Relaxed crystal structures

La3C2O2 (I4/mmm), relaxed in r2SCAN+rVV10:
{"group": "I4/mmm", "cell": {"a": 3.676, "c": 18.192}, "sites": [["La", "2b", 0, 0, 0.5], ["La", "4e", 0, 0, 0.1722], ["C", "4e", 0, 0, 0.0371], ["O", "4e", 0, 0, 0.3121]]}

La2CO2 (C2/m), relaxed in r2SCAN+rVV10:
{"group": "C2/m", "cell": {"a": 6.961, "b": 3.817, "c": 12.938, "beta": 105.14}, "sites": [["La", "4i", 0.6894, 0, 0.135], ["La", "4i", 0.1043, 0, 0.3755], ["O", "4i", 0.3834, 0, 0.2541], ["O", "4i", 0.8035, 0, 0.429], ["C", "4i", 0.9395, 0, 0.0313]]}

La4C2F5 (Immm), relaxed in r2SCAN+rVV10:
{"group": "Immm", "cell": {"a": 3.836, "b": 7.046, "c": 14.91}, "sites": [["La", "4g", 0, 0.2636, 0], ["La", "4i", 0, 0, 0.3009], ["C", "4i", 0, 0, 0.4522], ["F", "2b", 0, 0.5, 0.5], ["F", "8l", 0, 0.2691, 0.1834]]}

SrLa2C6 (Fmmm), relaxed in r2SCAN+rVV10:
{"group": "Fmmm", "cell": {"a": 16.898, "b": 5.586, "c": 6.61}, "sites": [["Sr", "4a", 0, 0, 0], ["La", "8g", 0.3339, 0, 0], ["C", "8i", 0, 0, 0.4045], ["C", "16n", 0.3317, 0, 0.4028]]}

La3C2N2 (I4/mmm), relaxed in r2SCAN+rVV10:
{"group": "I4/mmm", "cell": {"a": 3.755, "c": 18.252}, "sites": [["La", "2b", 0, 0, 0.5], ["La", "4e", 0, 0, 0.1792], ["C", "4e", 0, 0, 0.0352], ["N", "4e", 0, 0, 0.3187]]}

La3C2N2 (C2/m), relaxed in r2SCAN+rVV10:
{"group": "C2/m", "cell": {"a": 6.747, "b": 3.769, "c": 9.834, "beta": 95.32}, "sites": [["La", "2c", 0, 0, 0.5], ["La", "4i", 0.6418, 0, 0.1976], ["N", "4i", 0.3064, 0, 0.3453], ["C", "4i", 0.931, 0, 0.0401]]}

La3CO2 (P-3m1), relaxed in r2SCAN+rVV10:
{"group": "P-3m1", "cell": {"a": 3.758, "c": 9.047}, "sites": [["La", "1b", 0, 0, 0.5], ["La", "2d", "1/3", "2/3", 0.1623], ["C", "1a", 0, 0, 0], ["O", "2d", "2/3", "1/3", 0.3618]]}

BaLa2C6 (Fmmm), relaxed in r2SCAN+rVV10:
{"group": "Fmmm", "cell": {"a": 5.688, "b": 6.533, "c": 18.506}, "sites": [["Ba", "4a", 0, 0, 0], ["La", "8i", 0, 0, 0.3243], ["C", "8i", 0, 0, 0.4659], ["C", "16m", 0, 0.0978, 0.1709]]}

La2C2O (P4/nmm), relaxed in r2SCAN+rVV10:
{"group": "P4/nmm", "origin": 2, "cell": {"a": 3.762, "c": 12.269}, "sites": [["La", "2c", 0.25, 0.25, 0.8731], ["La", "2c", 0.25, 0.25, 0.3901], ["C", "2c", 0.25, 0.25, 0.0776], ["C", "2c", 0.25, 0.25, 0.1842], ["O", "2c", 0.25, 0.25, 0.5923]]}
